Relaxed structures: amorphous Si52Al48 oxynitride with 30% N

A learned potential made each cell by melting and quenching, and DFT then relaxed it at 0 K.

A cell of the glass, with its volume free (Al19N19O42Si21), relaxed in r2SCAN+rVV10:
101
Lattice="10.4064 0 0 0 10.4064 0 0 0 10.4064" pbc="T T T"
N 6.455 4.832 0.073
O 6.306 10.098 0.137
Si 7.828 0.072 0.445
Al 8.51 5.193 0.407
N 3.642 4.107 0.539
Si 6.263 6.456 0.648
N 8.062 1.716 0.755
O 1.777 2.292 0.842
N 2.551 6.836 0.874
Si 1.32 8.138 0.972
O 4.119 0.732 1.099
O 7.848 6.803 1.105
Si 5.154 4.374 1.205
O 8.553 9.334 1.364
Al 3.61 2.434 1.51
O 1.733 9.475 1.829
N 5.194 5.998 1.873
Si 8.608 2.543 2.04
O 8.451 4.235 1.95
N 0.082 7.35 1.973
Si 8.876 7.876 1.995
O 5.258 3.043 2.101
Si 3.81 6.98 2.061
O 4.497 8.426 2.084
Si 1.168 2.934 2.231
O 1.125 4.513 2.346
O 10.144 2.206 2.437
Al 4.686 10.083 2.439
Al 1.084 6.096 3.027
Al 1.936 0.227 3.115
N 2.384 2.142 3.199
O 2.898 6.408 3.345
O 7.718 2.479 3.416
O 8.2 7.645 3.44
O 5.854 0.373 3.563
Al 8 4.193 3.809
O 3.516 10.238 3.825
O 9.636 4.411 4.21
O 8.711 0.223 4.303
Al 7.252 1.064 4.378
O 1.151 0.011 4.68
O 4.152 3.433 4.841
Si 2.74 2.631 4.882
O 0.859 6.053 4.934
Al 4.741 0.628 5.036
O 4.995 7.134 4.955
Si 8.279 7.997 5.01
Al 3.353 6.587 5.06
N 7.099 4.408 5.32
O 2.369 8.024 5.32
O 9.846 8.493 5.344
O 1.438 3.464 5.391
O 6.952 8.932 5.386
Al 9.976 10.295 5.365
Si 0.23 4.551 5.454
Al 2.592 9.781 5.703
N 6.164 1.637 5.849
Al 5.643 3.484 5.757
Si 5.532 8.285 5.893
N 3.162 1.305 5.992
O 4.514 9.54 6.034
N 8.048 6.805 6.092
Al 0.835 7.571 6.074
O 3.262 5.439 6.349
Si 8.138 5.174 6.412
N 9.691 4.551 6.848
O 9.58 0.212 7.014
O 1.69 9.33 7.212
Si 6.339 1.246 7.52
O 5.307 4.07 7.506
O 5.629 7.668 7.482
O 0.534 6.92 7.626
Si 3.37 1.598 7.735
Si 3.762 4.733 7.692
O 7.069 10.214 7.684
Al 7.407 7.211 7.773
O 7.413 5.436 7.949
O 2.996 3.239 7.952
Si 8.624 9.88 8.047
O 7.313 2.378 8.311
N 4.899 1.217 8.373
N 8.697 8.269 8.488
Al 10.218 4.451 8.666
O 10.389 2.51 8.798
Al 6.757 4.054 8.807
Si 2.093 9.574 8.791
N 2.318 0.901 8.896
N 3.76 5.976 8.901
Si 4.521 7.53 8.883
Si 10.182 7.509 8.921
N 3.711 8.973 9.19
Al 8.812 2.144 9.442
O 8.81 0.277 9.47
Al 1.598 2.63 9.475
N 1.391 4.537 9.546
O 8.659 3.942 9.6
O 9.644 6.152 9.72
N 0.895 8.591 9.749
Al 4.676 0.085 9.86
O 5.878 7.464 9.865
Si 2.671 5.355 10.226

A cell of the glass, with its volume free (Al18N18O42Si21), relaxed in r2SCAN+rVV10:
99
Lattice="10.6689 0 0 0 10.6689 0 0 0 10.6689" pbc="T T T"
O 3.669 7.692 0.021
N 5.051 2.832 0.635
Al 9.031 3.851 0.689
Si 4.594 4.458 0.771
O 2.908 4.846 0.759
N 4.016 0.308 0.862
O 7.065 8.102 0.905
O 9.154 10.17 1.127
Si 6.492 2.008 1.182
N 0.366 1.393 1.555
O 7.704 3.033 1.697
Al 1.955 2.199 1.953
Si 10.086 0.213 2.294
O 9.606 4.188 2.32
O 4.619 4.829 2.4
Si 4.408 0.556 2.484
Al 2.791 5.138 2.532
Si 7.275 7.924 2.505
N 6.081 1.152 2.639
O 8.718 7.219 2.68
O 1.679 3.814 2.79
Al 10.317 7.741 2.914
N 0.256 9.464 2.896
O 4.348 9.717 3.122
N 3.213 1.604 3.154
N 5.822 7.299 3.188
N 8.902 1.024 3.301
Al 8.81 2.879 3.397
Al 0.239 4.638 3.352
N 0.779 6.372 3.415
N 7.109 9.365 3.439
Si 7.341 0.367 3.546
Al 5.102 5.803 3.806
Si 5.478 8.822 3.85
O 3.251 6.001 4.076
Si 1.071 9.509 4.391
O 10.201 3.698 4.629
O 2.186 8.325 4.613
Si 1.866 6.73 4.729
Si 2.82 1.368 4.786
O 1.588 0.267 4.851
O 6.009 4.994 4.994
O 6.991 0.487 5.2
O 8.097 2.919 5.321
O 10.525 8.979 5.346
O 5.182 8.979 5.426
O 4.105 0.843 5.557
O 2.118 2.541 5.72
Si 9.523 3.37 6.087
Al 7.031 9.613 6.242
Al 6.904 1.916 6.255
N 1.346 6.108 6.268
Si 5.5 4.487 6.439
O 7.192 7.924 6.427
Al 4.364 10.112 6.502
O 3.992 4.97 6.563
O 5.616 2.926 6.652
N 10.297 2.073 6.874
Si 10 8.958 6.857
O 8.767 10.033 6.933
Si 1.31 2.311 7.123
O 9.665 7.426 7.124
N 9.578 4.648 7.21
Si 10.557 6.095 7.202
O 2.919 9.541 7.194
Al 2.533 5.161 7.358
O 5.879 10.344 7.415
Al 6.179 7.127 7.505
O 6.406 5.318 7.589
Al 9.244 0.908 7.81
O 7.582 1.499 7.848
O 0.373 9.581 7.917
O 1.749 3.658 7.996
O 1.709 1.091 8.111
O 4.564 7.233 8.187
Si 1.889 10.123 8.247
O 0.133 5.911 8.842
Al 6.146 0.609 8.949
Si 9.752 4.606 9.014
O 4.549 1.342 9.081
O 2.764 5.59 9.082
O 7.013 7.23 9.13
Al 6.795 5.428 9.381
O 8.088 9.544 9.539
O 9.773 0.862 9.574
Si 4.04 6.578 9.586
O 2.314 9.849 9.744
O 5.558 9.479 9.822
Al 1.883 4.125 9.931
N 8.321 4.698 9.917
N 10.643 3.603 10.149
Si 6.88 8.56 10.06
N 5.209 5.463 10.263
Al 0.527 1.793 10.434
Si 8.525 0.149 10.477
Si 3.923 1.691 10.53
Al 3.84 9.435 10.522
N 7.138 1.095 10.556
N 2.352 2.405 10.658
